Relaxed structures: I4/mmm La2O2Te(102) on R-3m NaLuS2(10-14)

2 cells of La2O2Te(102) on 4 of NaLuS2(10-14), with [010] along [20-2-1]; the film is strained by +0.1% and −3.8% in the plane and +1.3% along its normal. The learned potential PET-MAD placed the film on the substrate, for up to three pairs of terminations. DFT then relaxed up to 6 Å on each side of the interface, with the rest of the substrate held and the rest of the film rigid, and the same atoms of each slab alone.

The interface (44 La, 28 Lu, 28 Na, 44 O, 56 S and 22 Te atoms), relaxed in r2SCAN+rVV10:
222
Lattice="0 7.9165 0 -15.4593 0 0 0 0 51.2" pbc="T T F"
S -13.523 6.633 6.796
S -9.658 6.633 6.796
S -5.793 6.633 6.796
S -1.929 6.633 6.796
Na -15.455 4.527 6.913
Na -11.59 4.527 6.913
Na -7.725 4.527 6.913
Na -3.861 4.527 6.913
S -13.525 2.329 7.024
S -9.66 2.329 7.024
S -5.795 2.329 7.024
S -1.93 2.329 7.024
Lu -15.457 0.44 7.124
Lu -11.592 0.44 7.124
Lu -7.727 0.44 7.124
Lu -3.863 0.44 7.124
S -11.593 0.579 9.694
S -7.728 0.579 9.694
S -3.863 0.579 9.694
S 0.001 0.579 9.694
Lu -13.526 2.466 9.697
Lu -9.661 2.466 9.697
Lu -5.797 2.466 9.697
Lu -1.932 2.466 9.697
Na -13.527 6.378 9.678
Na -9.662 6.378 9.678
Na -5.797 6.378 9.678
Na -1.933 6.378 9.678
S -11.594 4.301 9.794
S -7.729 4.301 9.794
S -3.864 4.301 9.794
S 0.001 4.301 9.794
S -13.527 2.478 12.392
S -9.662 2.478 12.392
S -5.797 2.478 12.392
S -1.932 2.478 12.392
Na -11.594 0.369 12.48
Na -7.73 0.369 12.48
Na -3.865 0.369 12.48
Na 0 0.369 12.48
Lu -11.594 4.328 12.48
Lu -7.73 4.328 12.48
Lu -3.865 4.328 12.48
Lu 0 4.328 12.48
S -13.527 6.177 12.568
S -9.662 6.177 12.568
S -5.797 6.177 12.568
S -1.932 6.177 12.568
Na -13.527 2.256 15.245
Na -9.662 2.256 15.245
Na -5.797 2.256 15.245
Na -1.932 2.256 15.245
S -11.594 4.365 15.156
S -7.73 4.365 15.156
S -3.865 4.365 15.156
S 0 4.365 15.156
Lu -13.527 6.214 15.245
Lu -9.662 6.214 15.245
Lu -5.797 6.214 15.245
Lu -1.932 6.214 15.245
S -11.594 0.148 15.333
S -7.73 0.148 15.333
S -3.865 0.148 15.333
S 0 0.148 15.333
S -13.527 6.252 17.921
S -9.662 6.252 17.921
S -5.797 6.252 17.921
S -1.932 6.252 17.921
Lu -11.594 0.185 18.009
Lu -7.73 0.185 18.009
Lu -3.865 0.185 18.009
Lu 0 0.185 18.009
Na -11.594 4.143 18.009
Na -7.73 4.143 18.009
Na -3.865 4.143 18.009
Na 0 4.143 18.009
S -13.527 2.034 18.098
S -9.662 2.034 18.098
S -5.797 2.034 18.098
S -1.932 2.034 18.098
S -7.738 0.23 20.624
Na -5.781 6.014 20.648
S -15.452 0.208 20.739
S -11.621 0.213 20.703
S -3.84 0.233 20.672
Lu -5.78 2.08 20.703
S -7.759 3.885 20.698
Lu -9.682 2.051 20.751
Lu -1.897 2.072 20.842
Na -13.564 6.023 20.795
Na -9.683 6.024 20.758
Lu -13.559 2.051 20.866
S -11.647 3.927 20.916
S -3.82 3.904 20.861
Na -1.898 6.017 20.863
S -15.429 3.906 21.033
S -5.815 2.109 23.298
Lu -7.841 4.016 23.339
S -5.821 5.821 23.312
Na -7.904 7.858 23.252
S -9.675 2.1 23.433
Lu -11.548 3.996 23.502
Lu -3.877 4.023 23.514
Na -3.857 7.878 23.511
S -1.955 2.107 23.592
S -9.687 5.815 23.592
S -13.464 2.094 23.655
Na -11.543 7.863 23.677
S -1.912 5.782 23.772
Na -15.446 7.868 23.838
Lu -15.447 3.952 23.885
S -13.409 5.656 24.419
O -7.696 3.919 25.427
La -6.841 1.908 25.97
O -0.291 3.856 25.985
La -6.863 5.96 25.973
O -0.36 7.893 26.224
O -7.918 7.901 26.394
Te -4.204 3.922 26.55
Te -4.209 7.884 26.615
La -1.399 1.911 26.82
La -1.4 5.92 26.77
La -13.668 3.944 27.424
La -13.719 7.857 27.436
O -14.804 1.965 27.996
O -14.838 5.87 28.005
Te -11.003 1.964 28.108
O -7.167 2.056 28.246
Te -10.985 5.897 28.196
O -7.17 5.81 28.255
La -8.25 7.893 28.733
La -8.261 3.932 29.013
La -4.986 1.946 29.33
La -4.986 5.911 29.328
O -13.754 3.931 29.818
Te -2.122 3.925 29.846
O -13.76 7.876 29.804
O -6.101 7.887 29.938
Te -2.113 7.886 29.884
O -6.082 3.928 29.995
La -14.798 1.95 30.475
La -14.809 5.899 30.491
La -11.668 3.93 31.023
La -11.655 7.883 31.013
O -4.946 1.945 31.672
O -12.721 1.95 31.7
Te -8.836 1.95 31.684
O -12.721 5.909 31.7
Te -8.836 5.909 31.684
O -4.946 5.904 31.672
La -5.998 3.926 32.333
La -5.998 7.884 32.333
La -2.841 1.956 32.795
La -2.841 5.914 32.795
O -11.579 3.925 33.435
Te -0.01 3.93 33.447
O -11.579 7.883 33.435
Te -0.01 7.888 33.447
O -3.894 3.929 33.462
O -3.894 7.888 33.462
La -12.631 1.947 34.096
La -12.631 5.905 34.096
La -9.474 3.935 34.558
La -9.474 7.893 34.558
O -2.753 1.945 35.197
O -10.528 1.95 35.225
Te -6.643 1.95 35.209
O -10.528 5.909 35.225
Te -6.643 5.909 35.209
O -2.753 5.904 35.197
La -3.805 3.926 35.858
La -3.805 7.884 35.858
La -0.648 1.956 36.321
La -0.648 5.914 36.321
Te -13.276 3.93 36.972
O -9.386 3.925 36.96
O -1.701 3.929 36.987
Te -13.276 7.888 36.972
O -9.386 7.883 36.96
O -1.701 7.888 36.987
La -10.438 1.947 37.621
La -10.438 5.905 37.621
La -7.281 3.935 38.083
La -7.281 7.893 38.083
O -0.56 1.945 38.723
Te -4.45 1.95 38.735
Te -4.45 5.909 38.735
O -0.56 5.904 38.723
O -8.335 1.95 38.75
O -8.335 5.909 38.75
La -1.653 3.929 39.379
La -1.653 7.888 39.379
La -13.93 1.948 39.776
La -13.93 5.906 39.776
O -14.975 3.928 40.469
Te -11.129 3.925 40.495
O -7.199 3.93 40.482
O -14.975 7.886 40.469
Te -11.129 7.883 40.495
O -7.199 7.888 40.482
La -8.314 1.954 41.104
La -8.314 5.912 41.104
La -5.079 3.931 41.681
La -5.079 7.889 41.681
O -13.929 1.947 42.19
Te -2.294 1.951 42.242
O -13.929 5.906 42.19
Te -2.294 5.909 42.242
O -6.195 1.951 42.255
O -6.195 5.909 42.255
La -15.005 3.93 42.777
La -15.005 7.888 42.777
La -11.887 1.953 43.357
La -11.887 5.911 43.357
O -12.913 3.928 43.929
O -12.913 7.886 43.929
Te -9.06 3.934 44.001
Te -9.06 7.893 44.001
O -5.392 3.929 44.109
O -5.392 7.887 44.109
La -6.4 1.956 44.486
La -6.4 5.914 44.486

The strained slab of I4/mmm La2O2Te(102) alone (44 La, 44 O and 22 Te atoms), relaxed in r2SCAN+rVV10:
110
Lattice="0 7.9165 0 -15.4593 0 0 0 0 32" pbc="T T F"
La -6.901 1.954 6.69
La -6.901 5.913 6.69
O -7.911 3.933 7.057
O -7.911 7.891 7.058
Te -4.253 3.933 7.203
O -0.391 3.934 7.236
Te -4.253 7.891 7.202
O -0.391 7.892 7.236
La -1.434 1.956 7.817
La -1.434 5.915 7.817
La -13.782 3.934 8.426
La -13.782 7.892 8.426
O -7.122 1.954 8.922
O -7.122 5.912 8.922
O -14.86 1.955 9.002
Te -11.056 1.954 8.953
O -14.86 5.913 9.002
Te -11.056 5.912 8.953
La -8.248 3.933 9.481
La -8.248 7.891 9.481
La -5.018 1.952 10.09
La -5.018 5.91 10.09
O -13.803 3.934 10.737
O -6.126 3.932 10.716
Te -2.184 3.933 10.697
O -13.803 7.892 10.737
O -6.127 7.89 10.716
Te -2.184 7.891 10.697
La -14.845 1.955 11.42
La -14.845 5.913 11.42
La -11.653 3.933 11.82
La -11.653 7.892 11.82
O -12.747 1.955 12.492
Te -8.863 1.955 12.476
O -4.973 1.95 12.464
O -12.747 5.914 12.492
Te -8.863 5.914 12.476
O -4.973 5.909 12.464
La -6.024 3.931 13.125
La -6.024 7.889 13.125
La -2.867 1.961 13.587
La -2.867 5.919 13.587
O -11.606 3.929 14.227
Te -0.037 3.935 14.239
O -11.606 7.888 14.227
Te -0.037 7.893 14.239
O -3.921 3.935 14.254
O -3.921 7.893 14.254
La -12.657 1.952 14.888
La -12.657 5.91 14.888
La -9.5 3.94 15.35
La -9.5 7.898 15.35
O -10.554 1.955 16.017
Te -6.67 1.955 16.002
O -2.78 1.95 15.99
O -10.554 5.914 16.017
Te -6.67 5.914 16.002
O -2.78 5.909 15.99
La -3.831 3.931 16.651
La -3.831 7.889 16.651
La -0.674 1.961 17.113
La -0.674 5.919 17.113
Te -13.303 3.935 17.764
O -9.413 3.929 17.752
O -1.728 3.935 17.78
Te -13.303 7.893 17.764
O -9.413 7.888 17.752
O -1.728 7.893 17.78
La -10.464 1.952 18.413
La -10.464 5.91 18.413
La -7.307 3.94 18.875
La -7.307 7.898 18.875
O -8.361 1.955 19.542
Te -4.477 1.955 19.527
O -0.587 1.95 19.515
O -8.361 5.914 19.542
Te -4.477 5.914 19.527
O -0.587 5.909 19.515
La -1.68 3.934 20.171
La -1.68 7.893 20.171
La -13.956 1.953 20.568
La -13.956 5.911 20.568
O -15.002 3.933 21.261
Te -11.155 3.93 21.287
O -7.225 3.935 21.274
O -15.002 7.891 21.261
Te -11.155 7.888 21.287
O -7.225 7.893 21.274
La -8.341 1.959 21.896
La -8.341 5.917 21.896
La -5.106 3.936 22.473
La -5.106 7.894 22.473
O -13.955 1.952 22.982
O -6.222 1.956 23.047
Te -2.321 1.956 23.034
O -13.955 5.911 22.982
O -6.222 5.914 23.047
Te -2.321 5.914 23.034
La -15.031 3.935 23.569
La -15.031 7.893 23.569
La -11.914 1.958 24.149
La -11.914 5.916 24.149
O -12.939 3.933 24.721
O -12.939 7.891 24.721
Te -9.086 3.939 24.793
Te -9.086 7.898 24.793
O -5.418 3.934 24.901
O -5.418 7.892 24.901
La -6.426 1.96 25.278
La -6.426 5.919 25.278
